Crystal record: AgInSeSO8 (Cm)

AgInSeSO8 was built from AgInSe2O8 (C2/m; itself a constructed crystal) by replacing 50% of the Se by S in an ordered pattern.

Method
We optimised the atoms and lattice with plane-wave r2SCAN in VASP, keeping the symmetry. For comparison we relaxed it with the hybrid HSE06 (VASP) and PBEsol (GPAW).

Computing times, on virtual CPUs of a shared Intel Xeon server
Method | k-points | One run
r2SCAN (VASP) | 5×5×4 | not given
PBEsol (GPAW) | 5×5×4 | 4.8 min on 2 CPUs
MS2 (GPAW) | 5×5×4 | 8.2 min on 6 CPUs
HSE03 (VASP) | 3×3×2 | not given
HSE06 (VASP) | 3×3×2 | not given
One run is the wall time to compute the 12-atom cell from scratch, at fixed geometry with those k-points, plus any analysis of its bands, orbitals and charges, which differs between methods. Semilocal runs correct the energies, forces and stresses of HSE06 (VASP) for a coarse k-mesh, and a single run's time leaves them out.

The formation energy's elemental references include the S8 molecule. The HSE06 k-mesh is coarse, which can put its gap about 0.05 eV off.

Structure
data_AgInSeSO8
_symmetry_space_group_name_H-M 'Cm'
_symmetry_Int_Tables_number 8
_cell_length_a 8.297
_cell_length_b 5.492
_cell_length_c 7.394
_cell_angle_alpha 90
_cell_angle_beta 90.3
_cell_angle_gamma 90
loop_
_atom_site_label
_atom_site_fract_x
_atom_site_fract_y
_atom_site_fract_z
O1 0.2525 0 0.5662
O2 0.7492 0 0.4598
O3 0.2793 0 0.8963
O4 0.7319 0 0.0797
O5 0.0207 0.2546 0.2856
O6 0.4676 0.22 0.7118
S1 0.3616 0 0.7257
Se1 0.6394 0 0.2719
Ag1 0.0081 0 0.9974
In1 0.0015 0 0.5083

Properties
Property | r2SCAN | HSE06 | PBEsol
Band gap (eV) | 1.89 | 3.57 | 1.17
Formation energy (eV/atom) | −1.177 | −1.130 | −1.051
Volume per atom (Å³) | 14.04 | 15.10 | 14.22
Bulk modulus (GPa) | 41 | n/a | 36

In r2SCAN the gap is indirect; the valence edge is mainly Ag d and O p; the conduction edge is mainly In s, O s and O p.

Stability
At 0 K, PBEsol finds no imaginary vibration at the zone centre, though the machine-learned potential MACE-MPA-0 finds almost no stiffness against one strain. Its r2SCAN energy of mixing from AgInSe2O8 and AgInS2O8 in the C2/m structure is +4 meV/atom.